Crystal record: Mg3F2Cl4 (I4/mmm)

This crystal was derived from Mg3F2I4 (I4/mmm; itself a randomly generated crystal) by replacing I by Cl.

Method
VASP relaxed the cell in PBE, with PBE PAW potentials (F, Mg, Cl), a 520 eV cutoff, Gaussian smearing of 0.02 eV. That geometry also served for the hybrid PBE0@PBE (GPAW) and r2SCAN (VASP). A copy was also relaxed with the machine-learned potential PET-MAD-S 1.6.

Computing times, on virtual CPUs of a shared server
Method | k-points | One run
PBE (VASP) | 4×4×4 | not given
r2SCAN (VASP) | 4×4×4 | not given
PBE0@PBE (GPAW) | 2×2×2 | 53 s on 2 CPUs
PET-MAD-S 1.6 | n/a | under 1 s on 1 CPU
One run is the wall time to compute the 9-atom cell from scratch, at fixed geometry with those k-points, plus any analysis of its bands, orbitals and charges, which differs between methods.

Structure
data_Mg3F2Cl4
_symmetry_space_group_name_H-M 'I4/mmm'
_symmetry_Int_Tables_number 139
_cell_length_a 7.353
_cell_length_b 7.353
_cell_length_c 7.603
_cell_angle_alpha 90
_cell_angle_beta 90
_cell_angle_gamma 90
loop_
_atom_site_label
_atom_site_fract_x
_atom_site_fract_y
_atom_site_fract_z
F1 0 0.5 0.25
Mg1 0 0 0.5
Mg2 0 0.5 0
Cl1 0.2691 0.2691 0

Properties
Property | Method and value
Band gap (eV) | PBE gives 4.62, PBE0@PBE gives 6.73, r2SCAN gives 5.24
Formation energy (eV/atom) | PBE gives −2.293, PET-MAD-S 1.6 gives −2.542
Volume per atom (Å³) | PBE gives 22.84, PET-MAD-S 1.6 gives 22.11
Mean static permittivity | PBE gives 8.4
Bulk modulus (GPa) | PBE gives 33, PET-MAD-S 1.6 gives 36
Harmonic-mean electron mass (m_e) | PBE gives 0.483, r2SCAN gives 0.501
Harmonic-mean hole mass (m_e) | PBE gives 2.18, r2SCAN gives 2.12
Mean electronic permittivity | PBE gives 2.36

In PBE the gap is direct; the valence edge is mainly Cl p; the conduction edge is mainly Mg s and Cl s.

Stability
At 0 K, PBE finds no imaginary vibration at the zone centre.